Relaxed structures: amorphous Si80Ge20 oxide

A learned potential made each cell by melting and quenching, and DFT then relaxed it at 0 K.

A cell of the glass, with its volume free (Ge7O68Si27), relaxed in r2SCAN+rVV10:
102
Lattice="11.6495 0 0 0 11.6495 0 0 0 11.6495" pbc="T T T"
O 3.248 0.419 0.518
O 6.291 2.755 0.605
O 8.331 7.056 0.75
O 9.375 1.613 0.811
Si 3.582 5.597 0.817
O 9.147 9.565 0.776
O 5.097 5.072 0.878
O 3.721 7.223 1.183
O 7.276 0.119 1.375
Si 6.177 4.081 1.493
Si 1.414 9.579 1.486
O 11.575 10.157 1.549
O 7.67 4.714 1.602
Si 8.576 0.893 2.011
O 4.897 10.745 1.988
Si 3.533 11.595 2.043
O 2.509 5.432 2.086
Si 7.989 6.219 2.082
O 1.446 8.076 2.143
Si 10.065 9.968 2.056
O 6.963 9.198 2.242
Si 6.454 10.732 2.289
O 2.413 10.482 2.39
Si 2.664 7.046 2.47
O 9.518 11.382 2.646
O 5.67 3.621 2.943
O 6.605 6.665 2.881
O 3.711 1.203 3.048
O 8.081 1.95 3.136
O 9.214 6.377 3.139
O 10.099 8.845 3.216
Ge 6.682 8.21 3.681
O 6.644 11.173 3.849
Ge 6.789 2.783 3.966
O 3.128 7.198 4.027
Si 9.5 7.651 4.126
Si 4.186 1.262 4.611
O 1.379 11.461 4.551
O 8.076 8.167 4.733
O 5.454 8.972 4.673
O 5.637 1.901 4.927
O 7.518 4.029 4.925
Si 5.718 10.558 5.039
O 4.305 11.35 5.074
O 10.429 7.202 5.36
O 3.027 2.033 5.464
Si 2.841 7.615 5.587
Ge 1.572 1.119 5.743
O 2.705 9.233 5.672
Si 1.535 10.344 5.76
O 0.161 2.082 5.878
O 0.126 9.561 5.879
O 9.256 2.53 6.101
O 1.415 6.989 6.088
Si 8.24 3.753 6.335
Ge 11.619 7.91 6.407
O 6.54 10.817 6.377
O 3.947 7.115 6.661
Si 10.55 1.991 6.889
O 8.998 5.082 6.853
O 1.772 11.473 6.961
O 10.212 0.507 7.425
O 7.155 3.356 7.483
O 5.11 0.877 7.826
O 5.574 5.41 7.753
Si 6.285 11.366 7.869
O 10.894 2.962 8.112
Si 4.358 6.425 8.075
O 8.889 7.366 8.114
O 11.336 8.042 8.137
Si 9.038 5.77 8.324
O 7.722 0.235 8.408
Si 6.552 4.418 8.552
O 3.149 5.484 8.628
O 9.494 9.942 8.58
Si 9.295 11.538 8.615
O 5.777 10.075 8.676
Si 9.902 8.411 8.839
O 10.386 5.319 9.107
Ge 4.121 1.297 9.232
O 7.772 5.266 9.196
O 4.868 7.487 9.213
O 3.254 2.832 9.258
Si 11.137 3.903 9.39
O 3.029 11.596 9.523
O 1.05 4.179 9.6
Si 2.656 4.32 9.654
O 5.822 3.658 9.771
Ge 5.632 8.904 9.928
O 9.798 0.542 10.023
O 7.958 2.299 10.329
O 5.423 1.183 10.423
O 9.783 8.1 10.423
O 10.48 3.093 10.635
Si 6.401 2.44 10.693
O 7.2 8.694 10.678
Si 9.426 1.883 10.873
Ge 3.194 10.711 11.025
O 2.997 4.909 11.133
O 4.57 9.629 11.094
Si 8.575 8.368 11.496
O 1.876 9.68 11.564

A cell of the glass, with its volume free (Ge7O68Si27), relaxed in r2SCAN+rVV10:
102
Lattice="11.615 0 0 0 11.615 0 0 0 11.615" pbc="T T T"
O 6.162 1.43 0.186
Si 2.756 7.054 0.308
Si 2.858 2.363 0.43
O 4.106 7.964 0.357
Si 7.595 0.954 0.779
O 6.023 6.06 0.845
O 1.465 7.795 0.947
O 4.976 10.832 0.914
O 3.165 5.737 1.175
O 1.626 1.811 1.291
O 8.344 2.263 1.308
O 3.881 3.178 1.4
O 10.868 2.865 1.511
Ge 5.393 7.569 1.513
O 6.608 8.842 1.524
Si 6.122 10.349 1.946
O 7.322 11.445 1.953
Si 0.324 1.89 2.219
Si 9.416 3.107 2.167
Si 3.562 4.556 2.194
O 9.197 4.697 2.231
O 11.238 0.443 2.358
Si 1.361 8.504 2.387
O 0.057 9.456 2.51
O 2.73 9.367 2.557
O 2.281 4.379 3.119
O 4.646 7.729 3.147
O 4.818 4.845 3.156
O 7.173 5.973 3.23
O 5.293 10.247 3.332
Si 11.437 10.813 3.365
Ge 8.902 5.818 3.55
O 10.297 6.846 3.45
O 1.262 7.32 3.502
Si 4.037 9.223 3.521
O 0.637 2.483 3.703
O 9.384 2.583 3.717
O 6.887 3.23 3.773
Si 6.236 4.759 3.862
O 1.208 11.096 4.142
Si 1.351 3.814 4.286
Si 0.054 6.63 4.333
O 10.137 10.666 4.319
O 0.334 5.042 4.63
Si 8.066 2.453 4.656
O 3.425 9.722 4.946
O 3.241 0.839 5.142
O 7.989 0.889 5.075
Si 2.447 11.013 5.152
O 8.853 5.623 5.318
O 6.241 5.092 5.457
O 2.236 3.333 5.551
Ge 9.104 11.243 5.602
O 11.561 7.45 5.706
O 8.117 3.294 6.042
O 7.997 9.944 6.027
Si 3.17 2.149 6.134
Si 7.686 4.871 6.178
O 4.642 2.816 6.449
O 1.768 10.811 6.596
O 10.15 0.091 6.949
Si 11.397 7.586 7.292
O 2.51 1.577 7.519
O 5.485 0.618 7.638
O 10.996 9.112 7.621
Ge 7.35 9.694 7.624
O 7.476 5.233 7.738
O 10.298 6.484 7.778
O 5.607 9.681 7.835
Si 2.115 0.049 7.923
Ge 5.509 2.326 7.916
O 1.165 7.196 8.061
O 7.984 8.188 8.22
Ge 10.945 10.753 8.211
O 7.117 2.76 8.478
Si 4.961 10.995 8.545
O 2.387 4.906 8.617
O 3.355 10.927 8.633
O 7.893 10.981 8.702
O 0.761 11.584 8.776
Si 7.756 4.179 8.971
O 4.489 2.812 9.24
O 9.374 4.298 9.158
Si 10.126 5.754 9.224
Si 1.447 6.105 9.221
Ge 3.486 4.137 9.733
O 0.014 5.56 9.795
Si 7.996 7.821 9.812
O 10.216 10.651 9.78
O 9.196 6.766 10.109
Si 8.645 10.676 10.123
O 5.437 11.23 10.06
O 6.563 7.173 10.185
O 4.578 5.369 10.324
O 7.071 4.618 10.372
O 2.283 6.752 10.425
O 8.186 9.204 10.647
Si 6.045 5.787 10.843
O 2.398 3.423 10.905
O 8.408 0.207 11.218
Si 4.998 0.364 11.41
O 3.575 1.097 11.355
